Relaxed surfaces of Ni2SiO4 (Pnma)

Miller indices refer to the conventional cell with roughly a = 10.1 Å, b = 5.9 Å, c = 4.7 Å. A slab's termination, or an adsorbate's site, needn't be the most stable one. Unless it was free, the lattice is the bulk crystal's, which may come from another functional.

A (100) slab (32 Ni, 64 O and 16 Si atoms), relaxed in r2SCAN+rVV10+U:
112
Lattice="5.8998 0 0 0 9.4548 0 0 0 33.701" pbc="T T F"
Ni 1.475 2.159 7.353
Ni 1.475 6.887 7.352
O 3.104 1.341 7.615
O 5.746 1.341 7.615
O 3.104 6.069 7.615
O 5.746 6.069 7.615
Si 4.425 2.017 8.304
Si 4.425 6.745 8.304
O 4.425 3.611 8.404
O 4.425 8.338 8.404
O 1.475 3.431 8.764
O 1.475 8.158 8.764
Ni 2.985 4.716 9.27
Ni 5.865 4.716 9.27
Ni 2.985 9.444 9.271
Ni 5.865 9.444 9.271
O 4.425 1.308 9.822
O 4.425 6.036 9.822
O 1.475 1.107 10.215
O 1.475 5.835 10.214
Si 1.475 2.72 10.288
Si 1.475 7.447 10.288
O 0.171 3.443 10.959
O 2.779 3.443 10.959
O 0.171 8.17 10.959
O 2.779 8.17 10.959
Ni 4.425 2.391 11.557
Ni 4.425 7.118 11.557
Ni 1.475 0.054 12.045
Ni 1.475 4.781 12.045
O 3.125 1.076 12.681
O 5.725 1.076 12.681
O 3.125 5.803 12.681
O 5.725 5.803 12.681
Si 4.425 0.349 13.377
O 4.425 3.461 13.385
Si 4.425 5.076 13.377
O 4.425 8.189 13.385
O 1.475 3.706 13.768
O 1.475 8.433 13.768
Ni 2.951 2.37 14.327
Ni 5.899 2.37 14.327
Ni 2.951 7.097 14.327
Ni 5.899 7.097 14.327
O 4.425 1.031 14.889
O 4.425 5.759 14.889
O 1.475 1.273 15.27
Si 1.475 4.385 15.282
O 1.475 6.001 15.27
Si 1.475 9.112 15.282
O 0.174 3.66 15.978
O 2.776 3.66 15.978
O 0.174 8.388 15.978
O 2.776 8.388 15.978
Ni 4.425 4.694 16.615
Ni 4.425 9.421 16.615
Ni 1.475 2.328 17.085
Ni 1.475 7.055 17.085
O 3.124 1.298 17.725
O 5.726 1.298 17.725
O 3.124 6.025 17.725
O 5.726 6.025 17.725
Si 4.425 2.022 18.421
O 4.425 3.638 18.431
Si 4.425 6.749 18.421
O 4.425 8.365 18.431
O 1.475 3.395 18.812
O 1.475 8.122 18.812
Ni 0.001 0.005 19.373
Ni 2.949 0.005 19.373
Ni 0.001 4.733 19.373
Ni 2.949 4.733 19.373
O 4.425 1.342 19.934
O 4.425 6.07 19.934
O 1.475 1.098 20.316
Si 1.475 2.713 20.325
O 1.475 5.825 20.316
Si 1.475 7.441 20.325
O 0.175 3.44 21.023
O 2.775 3.44 21.023
O 0.175 8.168 21.023
O 2.775 8.168 21.023
Ni 4.425 2.415 21.655
Ni 4.425 7.142 21.655
Ni 1.475 0.03 22.142
Ni 1.475 4.757 22.142
O 3.121 1.077 22.746
O 5.729 1.077 22.746
O 3.121 5.805 22.746
O 5.729 5.805 22.746
Si 4.425 0.355 23.416
Si 4.425 5.082 23.416
O 4.425 3.47 23.487
O 4.425 8.198 23.488
O 1.475 3.672 23.879
O 1.475 8.399 23.879
Ni 0.035 2.353 24.43
Ni 2.915 2.353 24.43
Ni 0.035 7.08 24.431
Ni 2.915 7.08 24.431
O 4.425 1.067 24.939
O 4.425 5.794 24.939
O 1.475 1.247 25.297
O 1.475 5.975 25.299
Si 1.475 4.381 25.397
Si 1.475 9.109 25.397
O 0.154 3.704 26.087
O 2.796 3.704 26.087
O 0.154 8.432 26.087
O 2.796 8.432 26.087
Ni 4.425 4.522 26.35
Ni 4.425 9.249 26.349

A (100) slab (48 Ni, 96 O and 24 Si atoms), relaxed in r2SCAN+rVV10+U with the first 68 atoms held:
168
Lattice="5.8998 0 0 0 9.4548 0 0 0 43.7949" pbc="T T F"
O 0.174 3.658 15.976
O 2.776 3.658 15.976
O 0.174 8.386 15.976
O 2.776 8.386 15.976
Ni 4.425 4.692 16.617
Ni 4.425 9.419 16.617
Ni 1.475 2.328 17.084
Ni 1.475 7.056 17.084
O 3.124 1.295 17.725
O 5.726 1.295 17.725
O 3.124 6.022 17.725
O 5.726 6.022 17.725
Si 4.425 2.018 18.421
O 4.425 3.634 18.431
Si 4.425 6.745 18.421
O 4.425 8.361 18.431
O 1.475 3.391 18.815
O 1.475 8.118 18.815
Ni 0 0 19.374
Ni 2.95 0 19.374
Ni 0 4.727 19.374
Ni 2.95 4.727 19.374
O 4.425 1.337 19.933
O 4.425 6.064 19.933
O 1.475 1.094 20.317
Si 1.475 2.71 20.327
O 1.475 5.821 20.317
Si 1.475 7.437 20.327
O 0.174 3.433 21.023
O 2.776 3.433 21.023
O 0.174 8.16 21.023
O 2.776 8.16 21.023
Ni 4.425 2.399 21.664
Ni 4.425 7.126 21.664
Ni 1.475 0.035 22.131
Ni 1.475 4.763 22.131
O 3.124 1.069 22.772
O 5.726 1.069 22.772
O 3.124 5.797 22.772
O 5.726 5.797 22.772
Si 4.425 0.346 23.468
O 4.425 3.458 23.478
Si 4.425 5.073 23.468
O 4.425 8.185 23.478
O 1.475 3.7 23.862
O 1.475 8.428 23.862
Ni 0 2.364 24.421
Ni 2.95 2.364 24.421
Ni 0 7.091 24.421
Ni 2.95 7.091 24.421
O 4.425 1.027 24.98
O 4.425 5.754 24.98
O 1.475 1.27 25.364
Si 1.475 4.381 25.374
O 1.475 5.997 25.364
Si 1.475 9.109 25.374
O 0.174 3.658 26.07
O 2.776 3.658 26.07
O 0.174 8.386 26.07
O 2.776 8.386 26.07
Ni 4.425 4.692 26.711
Ni 4.425 9.419 26.711
Ni 1.475 2.328 27.178
Ni 1.475 7.056 27.178
O 3.124 1.295 27.819
O 5.726 1.295 27.819
O 3.124 6.022 27.819
O 5.726 6.022 27.819
Ni 1.475 2.159 7.353
Ni 1.475 6.887 7.353
O 3.104 1.34 7.614
O 5.746 1.34 7.614
O 3.103 6.068 7.614
O 5.746 6.068 7.614
Si 4.425 2.017 8.304
Si 4.425 6.745 8.304
O 4.425 3.61 8.403
O 4.425 8.338 8.404
O 1.475 3.43 8.765
O 1.475 8.158 8.765
Ni 2.985 4.716 9.27
Ni 5.864 4.716 9.27
Ni 2.985 9.443 9.271
Ni 5.864 9.443 9.271
O 4.425 1.308 9.822
O 4.425 6.035 9.822
O 1.475 1.107 10.214
O 1.475 5.834 10.214
Si 1.475 2.719 10.288
Si 1.475 7.446 10.288
O 0.171 3.442 10.959
O 2.779 3.442 10.959
O 0.171 8.169 10.959
O 2.779 8.169 10.959
Ni 4.425 2.39 11.557
Ni 4.425 7.117 11.557
Ni 1.475 0.053 12.045
Ni 1.475 4.781 12.044
O 3.125 1.075 12.681
O 5.725 1.075 12.681
O 3.125 5.802 12.681
O 5.725 5.802 12.681
Si 4.425 0.348 13.377
O 4.425 3.46 13.385
Si 4.425 5.075 13.377
O 4.425 8.187 13.385
O 1.475 3.705 13.766
O 1.475 8.432 13.766
Ni 2.951 2.368 14.327
Ni 5.899 2.368 14.327
Ni 2.951 7.096 14.326
Ni 5.899 7.096 14.326
O 4.425 1.03 14.89
O 4.425 5.757 14.89
O 1.475 1.272 15.269
Si 1.475 4.384 15.28
O 1.475 6 15.269
Si 1.475 9.111 15.28
Si 4.425 2.02 28.514
O 4.425 3.635 28.525
Si 4.425 6.747 28.515
O 4.425 8.363 28.525
O 1.475 3.394 28.906
O 1.475 8.121 28.905
Ni 0.001 0.004 29.466
Ni 2.949 0.004 29.466
Ni 0.001 4.731 29.466
Ni 2.949 4.731 29.466
O 4.425 1.341 30.028
O 4.425 6.068 30.028
O 1.475 1.097 30.409
Si 1.475 2.712 30.419
O 1.475 5.824 30.409
Si 1.475 7.439 30.419
O 0.175 3.439 31.116
O 2.775 3.439 31.116
O 0.175 8.167 31.116
O 2.775 8.167 31.116
Ni 4.425 2.414 31.748
Ni 4.425 7.142 31.748
Ni 1.475 0.029 32.235
Ni 1.475 4.757 32.235
O 3.121 1.077 32.839
O 5.729 1.077 32.839
O 3.121 5.804 32.839
O 5.729 5.804 32.839
Si 4.425 0.354 33.509
Si 4.425 5.082 33.509
O 4.425 3.47 33.58
O 4.425 8.197 33.581
O 1.475 3.672 33.972
O 1.475 8.399 33.972
Ni 0.035 2.352 34.523
Ni 2.915 2.352 34.523
Ni 0.035 7.079 34.524
Ni 2.915 7.079 34.524
O 4.425 1.067 35.031
O 4.425 5.794 35.031
O 1.475 1.247 35.39
O 1.475 5.974 35.391
Si 1.475 4.381 35.49
Si 1.475 9.108 35.49
O 0.154 3.704 36.179
O 2.796 3.704 36.179
O 0.154 8.432 36.179
O 2.796 8.432 36.179
Ni 4.425 4.522 36.442
Ni 4.425 9.25 36.442
